Relaxed structures: monolayer SnS2 on Rh(111)

The learned potential PET-MAD placed the sheet on the contact. DFT then relaxed the sheet and the contact's outer planes.

The sheet on a slab of the contact (Rh52S14Sn7), relaxed in r2SCAN+rVV10:
73
Lattice="-1.8276 9.4965 0 -7.3104 -6.331 0 0 0 25.9793" pbc="T T F"
Rh -5.764 -4.139 7.028
Rh -4.218 -1.948 7.028
Rh -6.889 -1.704 7.028
Rh 0 0 7.028
Rh -2.671 0.244 7.028
Rh -5.342 0.487 7.028
Rh -8.013 0.731 7.028
Rh -1.125 2.435 7.028
Rh -3.796 2.679 7.028
Rh -6.467 2.922 7.028
Rh -2.249 4.87 7.028
Rh -4.92 5.114 7.028
Rh -3.374 7.305 7.028
Rh -4.358 -3.49 9.17
Rh -7.029 -3.247 9.17
Rh -2.812 -1.299 9.17
Rh -5.483 -1.055 9.17
Rh -8.154 -0.812 9.17
Rh -1.265 0.893 9.17
Rh -3.936 1.136 9.17
Rh -6.607 1.38 9.17
Rh -2.39 3.328 9.17
Rh -5.061 3.571 9.17
Rh -7.732 3.815 9.17
Rh -3.515 5.763 9.17
Rh -1.968 7.954 9.17
Rh -7.17 -4.789 11.327
Rh -5.623 -2.597 11.327
Rh -1.406 -0.649 11.327
Rh -4.077 -0.406 11.327
Rh -6.748 -0.162 11.327
Rh -2.53 1.786 11.327
Rh -5.202 2.029 11.327
Rh -7.873 2.273 11.327
Rh -0.984 3.977 11.327
Rh -3.655 4.221 11.327
Rh -6.326 4.464 11.327
Rh -2.109 6.412 11.327
Rh -4.78 6.656 11.327
Rh -5.755 -4.158 13.505
Rh -4.205 -1.931 13.505
Rh -6.909 -1.702 13.505
Rh -2.67 0.25 13.547
Rh -5.36 0.472 13.51
Rh -8.023 0.708 13.488
Rh -1.102 2.428 13.51
Rh -6.462 2.919 13.546
Rh -9.113 3.168 13.488
Rh -2.255 4.868 13.546
Rh -4.925 5.137 13.51
Rh -3.388 7.326 13.488
Rh -3.796 2.679 13.889
S -1.967 7.955 15.219
S -2.144 1.609 15.371
S -5.547 1.785 15.371
S -3.694 4.644 15.371
S -5.565 -4.624 15.684
S -7.406 -1.632 15.684
S -3.896 -1.534 15.684
Sn -7.4 0.587 17.122
Sn -0.179 0.603 17.12
Sn -3.804 6.849 17.12
Sn -5.622 -2.596 17.289
Sn -3.823 0.586 17.337
Sn -1.967 3.702 17.337
Sn -5.593 3.751 17.338
S -1.968 -0.56 18.614
S -7.513 2.717 18.614
S -1.903 5.881 18.614
S -7.441 -3.695 18.718
S -5.664 -0.473 18.719
S -5.589 5.875 18.719
S -3.794 2.68 18.84

The sheet on a slab of the contact (Rh65S14Sn7), relaxed in r2SCAN+rVV10:
86
Lattice="-1.8276 9.4965 0 -7.3104 -6.331 0 0 0 28.1866" pbc="T T F"
Rh -7.17 -4.789 7.029
Rh -5.623 -2.597 7.029
Rh -1.406 -0.649 7.029
Rh -4.077 -0.406 7.029
Rh -6.748 -0.162 7.029
Rh -2.53 1.786 7.029
Rh -5.202 2.029 7.029
Rh -7.873 2.273 7.029
Rh -0.984 3.977 7.029
Rh -3.655 4.221 7.029
Rh -6.326 4.464 7.029
Rh -2.109 6.412 7.029
Rh -4.78 6.656 7.029
Rh -5.764 -4.139 9.175
Rh -4.218 -1.948 9.175
Rh -6.889 -1.704 9.175
Rh 0 0 9.175
Rh -2.671 0.244 9.175
Rh -5.342 0.487 9.175
Rh -8.013 0.731 9.175
Rh -1.125 2.435 9.175
Rh -3.796 2.679 9.175
Rh -6.467 2.922 9.175
Rh -2.249 4.87 9.175
Rh -4.92 5.114 9.175
Rh -3.374 7.305 9.175
Rh -4.358 -3.49 11.341
Rh -7.029 -3.247 11.341
Rh -2.812 -1.299 11.341
Rh -5.483 -1.055 11.341
Rh -8.154 -0.812 11.341
Rh -1.265 0.893 11.341
Rh -3.936 1.136 11.341
Rh -6.607 1.38 11.341
Rh -2.39 3.328 11.341
Rh -5.061 3.571 11.341
Rh -7.732 3.815 11.341
Rh -3.515 5.763 11.341
Rh -1.968 7.954 11.341
Rh -7.17 -4.789 13.53
Rh -5.623 -2.597 13.53
Rh -1.406 -0.649 13.53
Rh -4.077 -0.406 13.53
Rh -6.748 -0.162 13.53
Rh -2.53 1.786 13.53
Rh -5.202 2.029 13.53
Rh -7.873 2.273 13.53
Rh -0.984 3.977 13.53
Rh -3.655 4.221 13.53
Rh -6.326 4.464 13.53
Rh -2.109 6.412 13.53
Rh -4.78 6.656 13.53
Rh -5.774 -4.117 15.703
Rh -4.239 -1.929 15.678
Rh -6.874 -1.684 15.703
Rh -2.644 0.254 15.678
Rh -5.341 0.49 15.737
Rh -8.028 0.711 15.703
Rh -1.115 2.413 15.704
Rh -3.771 2.676 15.703
Rh -9.136 3.164 15.737
Rh -2.273 4.873 15.703
Rh -4.922 5.113 15.737
Rh -3.379 7.277 15.678
Rh -6.467 2.922 16.088
S -2.811 -1.298 17.412
S -4.82 1.855 17.562
S -8.213 2.031 17.562
S -6.365 4.883 17.562
S -6.577 -1.297 17.892
S -0.927 1.964 17.893
S -2.755 4.937 17.893
Sn -4.643 -2.403 19.318
Sn -2.852 0.842 19.319
Sn -2.765 7.165 19.32
Sn -6.442 -5.498 19.529
Sn -6.495 0.824 19.529
Sn -4.633 3.948 19.528
Sn -0.983 3.978 19.508
S -4.649 -0.317 20.816
S -1.042 -0.196 20.817
S -4.569 6.116 20.817
S -6.428 -3.384 20.921
S -8.333 -0.222 20.922
S -2.809 2.879 20.921
S -6.465 2.924 21.019
